Relaxed structures from a DFT study of Al at the coherent interface of Cu(111) with two sheets of h-BN

They can include metastable forms and reference structures, such as a clean host or a free molecule. Learned potentials proposed many of the starting structures, and made any amorphous part.

A periodic cell (AlB24Cu83N24), relaxed in r2SCAN+rVV10 with the first 36 atoms held:
132
Lattice="7.5523 4.3603 0 -7.5523 4.3603 0 -1.2587 0.7267 21.7757" pbc="T T T"
B -1.233 2.163 15.722
B 1.284 2.163 15.722
N -2.492 2.89 15.715
N 0.026 2.89 15.715
N 2.543 2.89 15.715
B -5.009 4.343 15.722
B -2.492 4.343 15.722
B 0.026 4.343 15.722
B 2.543 4.343 15.722
B 5.06 4.344 15.722
N -6.268 5.07 15.715
N -3.751 5.07 15.715
N -1.233 5.07 15.715
N 1.284 5.07 15.715
N 3.802 5.07 15.715
N 6.319 5.07 15.715
B -3.751 6.523 15.722
B -1.233 6.523 15.722
B 1.284 6.523 15.722
B 3.802 6.523 15.722
N -2.491 7.25 15.715
N 0.026 7.25 15.715
N 2.543 7.25 15.715
B 0.026 8.704 15.722
Cu -2.492 2.89 18.837
Cu 0.026 2.89 18.837
Cu 2.543 2.89 18.837
Cu -6.268 5.07 18.837
Cu -3.751 5.07 18.837
Cu -1.233 5.07 18.837
Cu 1.284 5.07 18.837
Cu 3.802 5.07 18.837
Cu 6.319 5.07 18.837
Cu -2.491 7.25 18.837
Cu 0.026 7.25 18.837
Cu 2.543 7.25 18.837
Cu -2.499 2.894 1.137
Cu 0.018 2.895 1.138
Cu 2.536 2.893 1.137
Cu -6.276 5.074 1.136
Cu -3.757 5.074 1.137
Cu -1.239 5.075 1.138
Cu 1.277 5.073 1.139
Cu 3.795 5.072 1.138
Cu 6.311 5.074 1.138
Cu -2.498 7.255 1.139
Cu 0.019 7.255 1.137
Cu 2.536 7.253 1.137
Cu -1.246 2.17 3.191
Cu 1.273 2.168 3.189
Cu -5.018 4.348 3.185
Cu -2.499 4.35 3.189
Cu 0.016 4.348 3.195
Cu 2.534 4.344 3.192
Cu 5.052 4.348 3.195
Cu -3.757 6.529 3.19
Cu -1.239 6.53 3.192
Cu 1.276 6.526 3.19
Cu 3.792 6.526 3.189
Cu 0.015 8.71 3.19
Cu 0.012 1.443 5.242
Cu -3.754 3.618 5.232
Cu -1.24 3.622 5.249
Cu 1.276 3.616 5.249
Cu 3.798 3.617 5.249
Cu -5.015 5.802 5.234
Cu -2.49 5.804 5.242
Cu 0.023 5.799 5.249
Cu 2.537 5.791 5.242
Cu 5.052 5.799 5.249
Cu -1.238 7.983 5.25
Cu 1.277 7.979 5.234
Cu -2.505 2.897 7.292
Cu 0.01 2.896 7.301
Cu 2.532 2.893 7.293
Cu -6.282 5.077 7.273
Cu -3.76 5.077 7.274
Cu -1.243 5.079 7.301
Cu 1.275 5.073 7.301
Cu 3.789 5.073 7.301
Cu 6.306 5.079 7.301
Cu -2.5 7.256 7.301
Cu 0.017 7.257 7.293
Cu 2.532 7.254 7.274
Cu -1.25 2.172 9.335
Cu 1.266 2.175 9.337
Cu 2.529 4.348 9.335
Cu -2.501 4.352 9.337
Cu 0.012 4.351 9.335
Cu 5.046 4.35 9.336
Cu -3.761 6.535 9.339
Cu -1.245 6.532 9.335
Cu 1.268 6.525 9.339
Cu 3.789 6.525 9.338
Cu 0.006 8.712 9.337
Al -5.024 4.351 9.403
N -1.24 2.167 12.493
N 1.278 2.166 12.508
B -2.498 2.893 12.494
B 0.019 2.893 12.489
B 2.537 2.893 12.495
N -5.016 4.347 12.519
N -2.498 4.347 12.508
N 0.019 4.347 12.491
N 2.537 4.346 12.494
N 5.054 4.347 12.491
B -6.277 5.075 12.511
B -3.755 5.075 12.511
B -1.239 5.074 12.489
B 1.278 5.073 12.489
B 3.795 5.073 12.489
B 6.312 5.074 12.489
N -3.757 6.527 12.509
N -1.239 6.527 12.494
N 1.278 6.526 12.509
N 3.795 6.526 12.507
B -2.498 7.254 12.489
B 0.019 7.253 12.495
B 2.536 7.251 12.511
N 0.019 8.707 12.508
Cu -1.235 2.164 20.867
Cu 1.283 2.163 20.867
Cu -5.011 4.344 20.867
Cu -2.494 4.345 20.867
Cu 0.024 4.343 20.867
Cu 2.543 4.343 20.867
Cu 5.06 4.344 20.867
Cu -3.751 6.524 20.867
Cu -1.233 6.524 20.867
Cu 1.284 6.523 20.867
Cu 3.8 6.524 20.867
Cu 0.025 8.704 20.867

A periodic cell (AlB24Cu83N24), relaxed in r2SCAN+rVV10 with the first 36 atoms held:
132
Lattice="7.5523 4.3603 0 -7.5523 4.3603 0 -1.2587 0.7267 21.7757" pbc="T T T"
B -1.233 2.163 15.722
B 1.284 2.163 15.722
N -2.492 2.89 15.715
N 0.026 2.89 15.715
N 2.543 2.89 15.715
B -5.009 4.343 15.722
B -2.492 4.343 15.722
B 0.026 4.343 15.722
B 2.543 4.343 15.722
B 5.06 4.344 15.722
N -6.268 5.07 15.715
N -3.751 5.07 15.715
N -1.233 5.07 15.715
N 1.284 5.07 15.715
N 3.802 5.07 15.715
N 6.319 5.07 15.715
B -3.751 6.523 15.722
B -1.233 6.523 15.722
B 1.284 6.523 15.722
B 3.802 6.523 15.722
N -2.491 7.25 15.715
N 0.026 7.25 15.715
N 2.543 7.25 15.715
B 0.026 8.704 15.722
Cu -2.492 2.89 18.837
Cu 0.026 2.89 18.837
Cu 2.543 2.89 18.837
Cu -6.268 5.07 18.837
Cu -3.751 5.07 18.837
Cu -1.233 5.07 18.837
Cu 1.284 5.07 18.837
Cu 3.802 5.07 18.837
Cu 6.319 5.07 18.837
Cu -2.491 7.25 18.837
Cu 0.026 7.25 18.837
Cu 2.543 7.25 18.837
Cu -2.498 2.893 1.14
Cu 0.019 2.893 1.143
Cu 2.537 2.893 1.144
Cu -6.275 5.074 1.143
Cu -3.757 5.073 1.143
Cu -1.239 5.073 1.143
Cu 1.28 5.074 1.143
Cu 3.796 5.073 1.143
Cu 6.313 5.074 1.143
Cu -2.498 7.252 1.143
Cu 0.02 7.254 1.144
Cu 2.537 7.255 1.143
Cu -1.242 2.168 3.197
Cu 1.275 2.17 3.199
Cu -5.021 4.35 3.197
Cu -2.499 4.347 3.197
Cu 2.538 4.348 3.199
Cu 5.053 4.343 3.197
Cu 0.022 4.35 3.197
Cu -3.759 6.525 3.199
Cu -1.24 6.525 3.199
Cu 1.279 6.53 3.199
Cu 3.795 6.528 3.197
Cu 0.015 8.708 3.199
Cu 0.023 1.438 5.255
Cu -3.762 3.623 5.25
Cu -1.229 3.623 5.25
Cu 1.285 3.622 5.257
Cu 3.798 3.613 5.257
Cu -5.019 5.802 5.256
Cu -2.496 5.8 5.256
Cu 0.027 5.802 5.257
Cu 2.539 5.798 5.256
Cu 5.057 5.79 5.25
Cu -1.237 7.973 5.257
Cu 1.275 7.983 5.256
Al -2.5 2.895 7.329
Cu 0.03 2.894 7.313
Cu 2.534 2.895 7.312
Cu -6.276 5.075 7.314
Cu -3.766 5.086 7.313
Cu -1.236 5.085 7.313
Cu 1.275 5.075 7.314
Cu 3.787 5.065 7.313
Cu 6.317 5.063 7.314
Cu -2.501 7.255 7.314
Cu 0.017 7.255 7.312
Cu 2.521 7.255 7.314
Cu -1.238 2.166 9.381
Cu 1.278 2.164 9.354
Cu -7.531 4.348 9.354
Cu -5.018 4.348 9.358
Cu 0.013 4.348 9.355
Cu 2.527 4.346 9.352
Cu -2.503 4.356 9.38
Cu 5.05 4.352 9.355
Cu -3.76 6.535 9.353
Cu -1.244 6.536 9.352
Cu 1.269 6.526 9.353
Cu 3.785 6.526 9.38
N -1.238 2.166 12.468
N 1.28 2.166 12.47
B -2.497 2.893 12.46
B 0.021 2.893 12.462
B 2.538 2.893 12.462
N -5.014 4.346 12.471
N -2.497 4.346 12.467
N 0.021 4.346 12.47
N 2.538 4.346 12.469
N 5.056 4.346 12.469
B -6.273 5.073 12.463
B -3.756 5.073 12.462
B -1.238 5.073 12.462
B 1.28 5.073 12.462
B 3.797 5.073 12.461
B 6.314 5.072 12.462
N -3.755 6.526 12.469
N -1.238 6.526 12.469
N 1.28 6.526 12.469
N 3.797 6.526 12.467
B -2.497 7.253 12.462
B 0.021 7.253 12.462
B 2.538 7.253 12.462
N 0.021 8.706 12.47
Cu -1.234 2.164 20.87
Cu 1.284 2.164 20.871
Cu -5.01 4.344 20.869
Cu -2.492 4.344 20.87
Cu 0.025 4.344 20.871
Cu 2.543 4.343 20.871
Cu 5.06 4.343 20.871
Cu -3.751 6.523 20.87
Cu -1.233 6.524 20.871
Cu 1.285 6.524 20.87
Cu 3.801 6.523 20.87
Cu 0.025 8.704 20.871

A periodic cell (AlB24Cu84N24), relaxed in r2SCAN+rVV10 with the first 36 atoms held:
133
Lattice="7.5523 4.3603 0 -7.5523 4.3603 0 -1.2587 0.7267 21.7757" pbc="T T T"
B -1.233 2.163 15.722
B 1.284 2.163 15.722
N -2.492 2.89 15.715
N 0.026 2.89 15.715
N 2.543 2.89 15.715
B -5.009 4.343 15.722
B -2.492 4.343 15.722
B 0.026 4.343 15.722
B 2.543 4.343 15.722
B 5.06 4.344 15.722
N -6.268 5.07 15.715
N -3.751 5.07 15.715
N -1.233 5.07 15.715
N 1.284 5.07 15.715
N 3.802 5.07 15.715
N 6.319 5.07 15.715
B -3.751 6.523 15.722
B -1.233 6.523 15.722
B 1.284 6.523 15.722
B 3.802 6.523 15.722
N -2.491 7.25 15.715
N 0.026 7.25 15.715
N 2.543 7.25 15.715
B 0.026 8.704 15.722
Cu -2.492 2.89 18.837
Cu 0.026 2.89 18.837
Cu 2.543 2.89 18.837
Cu -6.268 5.07 18.837
Cu -3.751 5.07 18.837
Cu -1.233 5.07 18.837
Cu 1.284 5.07 18.837
Cu 3.802 5.07 18.837
Cu 6.319 5.07 18.837
Cu -2.491 7.25 18.837
Cu 0.026 7.25 18.837
Cu 2.543 7.25 18.837
Cu -2.508 2.9 1.108
Cu 0.008 2.895 1.106
Cu 2.53 2.895 1.107
Cu -6.282 5.077 1.099
Cu -3.761 5.081 1.105
Cu -1.245 5.077 1.107
Cu 1.268 5.072 1.105
Cu 3.784 5.078 1.108
Cu 6.3 5.08 1.106
Cu -2.506 7.261 1.106
Cu 0.012 7.257 1.099
Cu 2.529 7.257 1.101
Cu 1.263 2.167 3.136
Cu 0.004 4.343 3.148
Cu 2.521 4.345 3.147
Cu -5.023 4.355 3.129
Cu -2.506 4.359 3.148
Cu -3.763 6.54 3.148
Cu -1.249 6.538 3.136
Cu 1.265 6.527 3.129
Cu 3.779 6.535 3.144
Cu 0.001 8.716 3.127
Cu -1.263 2.176 3.152
Cu 5.033 4.36 3.152
Cu 1.264 7.987 5.135
Cu -0.01 1.447 5.167
Cu -3.762 3.634 5.171
Cu -1.26 3.628 5.21
Cu 1.261 3.601 5.185
Cu 3.776 3.631 5.21
Cu -5.021 5.81 5.165
Cu -2.492 5.822 5.185
Cu 0.007 5.797 5.164
Cu 2.521 5.795 5.171
Cu 5.023 5.816 5.207
Cu -1.262 8 5.167
Cu -0.017 2.887 7.236
Cu 2.517 2.886 7.245
Cu 1.253 5.037 7.179
Cu -6.311 5.089 7.159
Cu -3.74 5.11 7.18
Cu -1.245 5.091 7.245
Cu 6.278 5.092 7.226
Cu -2.513 7.285 7.236
Cu -0.015 7.274 7.159
Cu 2.512 7.266 7.155
Cu -2.54 2.911 7.265
Cu 3.758 5.098 7.265
Cu -4.979 4.452 9.093
Cu 1.203 6.438 9.092
Cu -1.287 2.174 9.301
Cu 1.248 2.191 9.278
Cu -0.023 4.325 9.272
Cu 2.507 4.347 9.283
Cu -2.515 4.369 9.283
Cu 5.022 4.382 9.301
Cu -1.278 6.538 9.278
Cu -3.761 6.571 9.273
Cu 3.71 6.574 9.307
Al 0.019 8.705 9.314
Cu 1.794 7.678 10.884
B -1.211 0.698 12.642
N -1.202 2.149 12.61
N 1.314 2.15 12.62
B -2.456 2.874 12.634
B 0.055 2.875 12.583
B 2.573 2.874 12.581
N -2.462 4.328 12.603
N 0.056 4.329 12.581
N 2.573 4.328 12.603
N 5.09 4.326 12.61
B 1.314 5.043 12.624
B 3.835 5.049 12.634
B -3.711 5.06 12.624
B -1.203 5.054 12.581
N -3.722 6.507 12.581
N -1.205 6.507 12.621
B -2.463 7.235 12.583
N -3.707 2.14 12.732
N -7.504 4.332 12.732
N -4.98 4.327 12.731
B -6.248 5.068 12.705
N 1.315 6.509 12.73
B 0.039 7.236 12.705
B -4.954 2.86 12.801
Cu 1.281 2.166 20.85
Cu -1.238 6.524 20.85
Cu 0.02 8.706 20.848
Cu -1.239 2.165 20.85
Cu -5.015 4.347 20.851
Cu -2.498 4.345 20.851
Cu 0.02 4.344 20.851
Cu 2.538 4.346 20.851
Cu 5.055 4.347 20.85
Cu -3.754 6.527 20.851
Cu 1.278 6.525 20.851
Cu 3.794 6.527 20.852

A periodic cell (AlB24Cu84N24), relaxed in r2SCAN+rVV10 with the first 36 atoms held:
133
Lattice="7.5523 4.3603 0 -7.5523 4.3603 0 -1.2587 0.7267 21.7757" pbc="T T T"
B -1.233 2.163 15.722
B 1.284 2.163 15.722
N -2.492 2.89 15.715
N 0.026 2.89 15.715
N 2.543 2.89 15.715
B -5.009 4.343 15.722
B -2.492 4.343 15.722
B 0.026 4.343 15.722
B 2.543 4.343 15.722
B 5.06 4.344 15.722
N -6.268 5.07 15.715
N -3.751 5.07 15.715
N -1.233 5.07 15.715
N 1.284 5.07 15.715
N 3.802 5.07 15.715
N 6.319 5.07 15.715
B -3.751 6.523 15.722
B -1.233 6.523 15.722
B 1.284 6.523 15.722
B 3.802 6.523 15.722
N -2.491 7.25 15.715
N 0.026 7.25 15.715
N 2.543 7.25 15.715
B 0.026 8.704 15.722
Cu -2.492 2.89 18.837
Cu 0.026 2.89 18.837
Cu 2.543 2.89 18.837
Cu -6.268 5.07 18.837
Cu -3.751 5.07 18.837
Cu -1.233 5.07 18.837
Cu 1.284 5.07 18.837
Cu 3.802 5.07 18.837
Cu 6.319 5.07 18.837
Cu -2.491 7.25 18.837
Cu 0.026 7.25 18.837
Cu 2.543 7.25 18.837
Cu -1.24 0.719 1.11
Cu -5.014 2.897 1.103
Cu -2.493 2.9 1.11
Cu 0.024 2.894 1.109
Cu 2.537 2.892 1.11
Cu -6.275 5.075 1.109
Cu -3.752 5.075 1.109
Cu -1.237 5.08 1.109
Cu 1.28 5.077 1.103
Cu 3.796 5.077 1.104
Cu -2.499 7.258 1.11
Cu 0.016 7.26 1.107
Cu -3.753 2.177 3.135
Cu -5.014 4.35 3.14
Cu 2.535 4.347 3.135
Cu 0.023 4.352 3.14
Cu 5.049 4.355 3.146
Cu 1.273 6.536 3.133
Cu -1.233 2.175 3.152
Cu 1.277 2.16 3.155
Cu -7.542 4.355 3.155
Cu -2.488 4.359 3.155
Cu -3.756 6.525 3.153
Cu -1.246 6.539 3.155
Cu 2.541 5.805 5.148
Cu 0.021 1.447 5.222
Cu -2.49 1.454 5.174
Cu -6.277 3.63 5.172
Cu -3.741 3.63 5.174
Cu -1.217 3.632 5.196
Cu 1.283 3.612 5.174
Cu 3.793 3.616 5.174
Cu -5.009 5.785 5.196
Cu -2.498 5.806 5.222
Cu 0.015 5.808 5.172
Cu -1.258 7.998 5.207
Cu -5.01 2.906 7.174
Cu -2.467 2.921 7.198
Cu 2.536 2.864 7.198
Cu 1.276 5.074 7.175
Cu 3.798 5.08 7.167
Cu -1.264 0.741 7.274
Cu 0.037 2.91 7.262
Cu -6.275 5.074 7.262
Cu -3.756 5.061 7.262
Cu -1.233 5.085 7.262
Cu -2.528 7.272 7.274
Al 0.003 7.271 7.253
Cu -3.695 2.222 9.122
Cu 2.526 4.277 9.123
Cu 1.278 6.535 9.233
Cu -1.22 2.195 9.295
Cu 1.277 2.151 9.291
Cu -5.019 4.332 9.304
Cu -2.479 4.367 9.291
Cu 0.036 4.369 9.304
Cu 5.011 4.379 9.327
Cu -3.765 6.508 9.296
Cu -1.253 6.55 9.331
Cu -0.001 8.719 9.331
Cu 2.757 5.683 10.905
B -1.227 0.711 12.595
N -1.233 2.164 12.583
N 1.286 2.166 12.574
B -2.482 2.897 12.611
B 0.026 2.89 12.574
B 2.544 2.881 12.611
N -7.524 4.345 12.581
N -2.492 4.344 12.574
N 0.022 4.342 12.623
N -5.008 4.35 12.623
B -6.267 5.073 12.574
B -3.749 5.073 12.575
B -1.234 5.071 12.574
N -3.749 6.526 12.583
N -1.231 6.523 12.581
B -2.488 7.248 12.595
B 0.02 7.256 12.614
N -3.749 2.165 12.721
B -5.014 2.909 12.706
N 2.544 4.344 12.721
N 5.072 4.339 12.671
B 1.267 5.068 12.705
B 3.825 5.058 12.745
N 1.281 6.528 12.722
Cu -3.751 2.167 20.852
Cu -1.233 2.164 20.852
Cu 1.284 2.164 20.854
Cu -5.008 4.346 20.852
Cu -2.49 4.346 20.854
Cu 0.026 4.344 20.852
Cu 2.542 4.345 20.852
Cu 5.059 4.346 20.853
Cu -3.75 6.526 20.852
Cu -1.233 6.526 20.852
Cu 1.284 6.526 20.85
Cu 0.025 8.705 20.852

A slab (AlB24Cu83N24), relaxed in r2SCAN+rVV10 with the first 36 atoms held:
132
Lattice="7.5523 4.3603 0 -7.5523 4.3603 0 0 0 31.69" pbc="T T F"
B -1.234 2.165 9.799
B 1.283 2.165 9.799
N -2.493 2.891 9.792
N 0.024 2.891 9.792
N 2.542 2.891 9.792
B -5.011 4.345 9.799
B -2.493 4.345 9.799
B 0.024 4.345 9.799
B 2.542 4.345 9.799
B 5.059 4.345 9.799
N -6.269 5.071 9.792
N -3.752 5.072 9.792
N -1.234 5.072 9.792
N 1.283 5.072 9.792
N 3.801 5.072 9.792
N 6.318 5.072 9.792
B -3.752 6.525 9.799
B -1.234 6.525 9.799
B 1.283 6.525 9.799
B 3.801 6.525 9.799
N -2.493 7.251 9.792
N 0.024 7.252 9.792
N 2.542 7.252 9.792
B 0.024 8.705 9.799
Cu -2.493 2.891 12.914
Cu 0.024 2.891 12.914
Cu 2.542 2.891 12.914
Cu -6.269 5.071 12.914
Cu -3.752 5.072 12.914
Cu -1.234 5.072 12.914
Cu 1.283 5.072 12.914
Cu 3.801 5.072 12.914
Cu 6.318 5.072 12.914
Cu -2.493 7.251 12.914
Cu 0.024 7.252 12.914
Cu 2.542 7.252 12.914
B -1.233 0.713 6.504
N -3.751 2.166 6.502
N -1.233 2.166 6.502
N 1.284 2.166 6.502
B -5.01 2.893 6.504
B -2.492 2.893 6.504
B 0.025 2.893 6.504
B 2.543 2.893 6.504
N -7.527 4.346 6.502
N -5.01 4.346 6.502
N -2.492 4.346 6.502
N 0.026 4.346 6.502
N 2.543 4.346 6.502
N 5.06 4.346 6.502
B -6.268 5.073 6.504
B -3.751 5.073 6.504
B -1.233 5.073 6.504
B 1.284 5.073 6.504
B 3.802 5.073 6.504
N -3.751 6.526 6.502
N -1.233 6.526 6.502
N 1.284 6.526 6.502
B -2.492 7.253 6.504
B 0.025 7.253 6.504
Cu -3.751 2.165 14.947
Cu -1.233 2.166 14.948
Cu 1.285 2.165 14.947
Cu -7.526 4.346 14.948
Cu -5.009 4.346 14.947
Cu -2.492 4.346 14.947
Cu 0.025 4.345 14.947
Cu 2.544 4.345 14.947
Cu 5.062 4.346 14.947
Cu -3.749 6.527 14.948
Cu -1.232 6.526 14.947
Cu 1.284 6.525 14.947
Cu -2.485 1.444 16.997
Cu 0.033 1.444 16.996
Cu -6.26 3.623 16.996
Cu -3.743 3.624 16.996
Cu -1.225 3.624 16.997
Cu 1.293 3.623 16.996
Cu 3.81 3.624 16.997
Cu -5 5.804 16.995
Cu -2.483 5.804 16.997
Cu 0.034 5.802 16.997
Cu 2.551 5.803 16.997
Cu -1.225 7.984 16.996
Cu -6.257 5.079 19.05
Cu -1.223 0.719 19.051
Cu -4.998 2.897 19.053
Cu -2.482 2.899 19.054
Cu 0.036 2.899 19.053
Cu 2.555 2.899 19.052
Cu -3.738 5.079 19.052
Cu -1.222 5.078 19.056
Cu 1.295 5.077 19.054
Cu 3.813 5.078 19.055
Cu -2.479 7.26 19.053
Cu 0.037 7.258 19.051
Cu -3.742 2.17 21.113
Cu -1.226 2.172 21.109
Cu 1.294 2.172 21.104
Cu 0.034 4.35 21.113
Cu 2.553 4.35 21.113
Cu -7.518 4.35 21.103
Cu -4.998 4.351 21.104
Cu -2.483 4.352 21.113
Cu 5.07 4.352 21.112
Cu -3.738 6.533 21.11
Cu -1.223 6.531 21.112
Cu 1.294 6.528 21.109
Cu -2.474 1.449 23.165
Cu 0.046 1.446 23.159
Cu -6.251 3.632 23.159
Cu -3.735 3.628 23.161
Cu -1.217 3.626 23.167
Cu 1.3 3.627 23.161
Cu 3.819 3.627 23.165
Cu -4.996 5.806 23.158
Cu -2.476 5.809 23.165
Cu 0.043 5.809 23.165
Cu 2.558 5.809 23.166
Cu -1.215 7.989 23.159
Cu -1.22 0.722 25.213
Cu -4.987 2.897 25.215
Cu -2.473 2.903 25.201
Cu 0.042 2.908 25.216
Cu 2.566 2.908 25.212
Cu -3.725 5.083 25.212
Cu -1.214 5.083 25.2
Cu 1.303 5.082 25.201
Cu 3.821 5.083 25.199
Cu -2.472 7.264 25.199
Cu 0.042 7.258 25.213
Al -6.248 5.083 25.364

A slab (AlB24Cu83N24), relaxed in r2SCAN+rVV10 with the first 36 atoms held:
132
Lattice="7.5523 4.3603 0 -7.5523 4.3603 0 0 0 31.69" pbc="T T F"
B -1.234 2.165 9.799
B 1.283 2.165 9.799
N -2.493 2.891 9.792
N 0.024 2.891 9.792
N 2.542 2.891 9.792
B -5.011 4.345 9.799
B -2.493 4.345 9.799
B 0.024 4.345 9.799
B 2.542 4.345 9.799
B 5.059 4.345 9.799
N -6.269 5.071 9.792
N -3.752 5.072 9.792
N -1.234 5.072 9.792
N 1.283 5.072 9.792
N 3.801 5.072 9.792
N 6.318 5.072 9.792
B -3.752 6.525 9.799
B -1.234 6.525 9.799
B 1.283 6.525 9.799
B 3.801 6.525 9.799
N -2.493 7.251 9.792
N 0.024 7.252 9.792
N 2.542 7.252 9.792
B 0.024 8.705 9.799
Cu -2.493 2.891 12.914
Cu 0.024 2.891 12.914
Cu 2.542 2.891 12.914
Cu -6.269 5.071 12.914
Cu -3.752 5.072 12.914
Cu -1.234 5.072 12.914
Cu 1.283 5.072 12.914
Cu 3.801 5.072 12.914
Cu 6.318 5.072 12.914
Cu -2.493 7.251 12.914
Cu 0.024 7.252 12.914
Cu 2.542 7.252 12.914
N -1.234 2.165 6.5
N 1.283 2.165 6.5
B -2.493 2.891 6.503
B 0.025 2.891 6.503
B 2.542 2.891 6.503
N -5.01 4.345 6.5
N -2.493 4.345 6.5
N 0.025 4.345 6.5
N 2.542 4.345 6.5
N 5.059 4.345 6.5
B -6.269 5.071 6.503
B -3.752 5.071 6.503
B -1.234 5.071 6.503
B 1.283 5.071 6.503
B 3.801 5.071 6.503
B 6.318 5.071 6.503
N -3.752 6.525 6.5
N -1.234 6.525 6.5
N 1.283 6.525 6.5
N 3.801 6.525 6.5
B -2.493 7.252 6.503
B 0.025 7.252 6.503
B 2.542 7.252 6.503
N 0.025 8.705 6.5
Cu -1.237 2.165 14.949
Cu 1.281 2.164 14.95
Cu -5.013 4.345 14.949
Cu -2.494 4.345 14.948
Cu 0.023 4.345 14.949
Cu 2.54 4.344 14.95
Cu 5.057 4.344 14.95
Cu -3.754 6.524 14.949
Cu -1.236 6.525 14.949
Cu 1.282 6.525 14.949
Cu 3.798 6.524 14.949
Cu 0.022 8.706 14.95
Cu -2.492 1.44 17
Cu 0.025 1.441 17
Cu -6.267 3.621 16.999
Cu -3.749 3.621 16.997
Cu -1.232 3.622 17
Cu 1.285 3.621 17
Cu 3.802 3.619 17
Cu -5.009 5.801 17
Cu -2.49 5.801 17
Cu 0.028 5.802 17
Cu 2.544 5.801 16.999
Cu -1.232 7.981 17
Cu -1.236 0.715 19.058
Cu -5.008 2.895 19.056
Cu -2.492 2.895 19.056
Cu 0.024 2.896 19.058
Cu 2.542 2.892 19.058
Cu -6.271 5.077 19.056
Cu -3.75 5.074 19.056
Cu -1.23 5.077 19.057
Cu 1.287 5.075 19.059
Cu 3.802 5.07 19.056
Cu -2.491 7.252 19.058
Cu 0.027 7.257 19.059
Cu -1.237 2.165 21.117
Cu 1.274 2.168 21.118
Cu -5.021 4.35 21.112
Cu 0.026 4.35 21.118
Cu 2.539 4.34 21.119
Cu 5.055 4.34 21.118
Cu -2.489 4.35 21.112
Cu -3.755 6.527 21.117
Cu -1.232 6.528 21.118
Cu 1.279 6.525 21.117
Cu 3.797 6.518 21.112
Cu 0.016 8.71 21.118
Cu 0.026 1.442 23.178
Al -3.752 3.622 23.198
Cu -1.221 3.622 23.178
Cu 1.284 3.622 23.176
Cu 3.801 3.623 23.178
Cu -5.016 5.813 23.177
Cu -2.486 5.813 23.178
Cu 0.023 5.801 23.179
Cu 2.535 5.791 23.178
Cu 5.066 5.792 23.177
Cu -1.234 7.983 23.176
Cu 1.27 7.982 23.178
Cu -1.227 0.713 25.22
Cu 0.03 2.892 25.221
Cu 2.543 2.903 25.22
Cu -6.266 5.074 25.225
Cu -1.236 5.075 25.229
Cu 1.277 5.074 25.224
Cu 3.801 5.079 25.225
Cu -2.493 7.263 25.221
Cu 0.02 7.251 25.224
Cu -2.486 2.893 25.253
Cu -3.751 5.083 25.253
Cu 2.536 7.253 25.253
